Relaxed structures: Im-3m Ra(111) on Fm-3m Pd(111)

1 cell of Ra(111) on 7 of Pd(111), with [01-1] along [2-31]; the film is strained by −0.8% and −0.8% in the plane and +0.1% along its normal. The learned potential PET-MAD placed the film on the substrate, for up to three pairs of terminations. DFT then relaxed up to 6 Å on each side of the interface, with the rest of the substrate held and the rest of the film rigid, and the same atoms of each slab alone.

The interface (Pd42Ra8), relaxed in r2SCAN+rVV10:
50
Lattice="-1.3779 7.1597 0 -5.5115 -4.7731 0 0 0 38.4" pbc="T T F"
Pd -5.509 -1.591 7.686
Pd -2.753 -1.591 7.686
Pd -4.131 0.795 7.686
Pd -1.375 0.795 7.686
Pd -5.509 3.182 7.686
Pd -2.753 3.182 7.686
Pd -1.375 5.568 7.686
Pd -5.511 -3.185 9.941
Pd -4.133 -0.799 9.941
Pd -1.377 -0.799 9.941
Pd -5.51 1.588 9.941
Pd -2.755 1.588 9.941
Pd -4.133 3.975 9.941
Pd -1.377 3.975 9.941
Pd -4.134 -2.387 12.169
Pd -5.511 0 12.169
Pd -2.756 0 12.169
Pd 0 0 12.169
Pd -4.134 2.387 12.169
Pd -1.378 2.387 12.169
Pd -2.756 4.773 12.169
Pd -5.524 -1.603 14.412
Pd -2.758 -1.592 14.395
Pd -4.135 0.799 14.401
Pd -1.377 0.8 14.397
Pd -5.513 3.182 14.433
Pd -2.761 3.202 14.411
Pd -1.358 5.564 14.408
Pd -4.162 -0.815 16.611
Pd -1.336 -0.809 16.596
Pd -2.758 1.642 16.615
Pd -5.516 -3.195 16.707
Pd -5.491 1.599 16.711
Pd -4.15 3.987 16.699
Pd -1.371 3.978 16.695
Pd -2.737 0.006 18.692
Pd -2.798 4.808 18.942
Pd -4.144 -2.349 19.035
Pd -5.462 0.038 18.986
Pd -1.363 2.344 18.998
Pd -1.389 7.132 19.034
Pd -4.093 2.404 19.069
Ra -2.946 0.14 21.374
Ra -1.485 4.016 21.392
Ra -5.666 3.27 21.592
Ra -2.854 5.551 25.029
Ra -4.252 1.587 26.22
Ra -5.623 -2.395 27.857
Ra -2.855 5.57 29.135
Ra -4.227 1.593 30.826

The strained slab of Im-3m Ra(111) alone (Ra8), relaxed in r2SCAN+rVV10:
8
Lattice="-1.3779 7.1597 0 -5.5115 -4.7731 0 0 0 24" pbc="T T F"
Ra -2.843 5.541 6.655
Ra -4.225 1.57 8.47
Ra -5.598 -2.409 9.633
Ra -2.844 5.557 11.123
Ra -4.232 1.58 12.757
Ra -5.603 -2.402 14.393
Ra -2.835 5.563 15.672
Ra -4.207 1.586 17.363
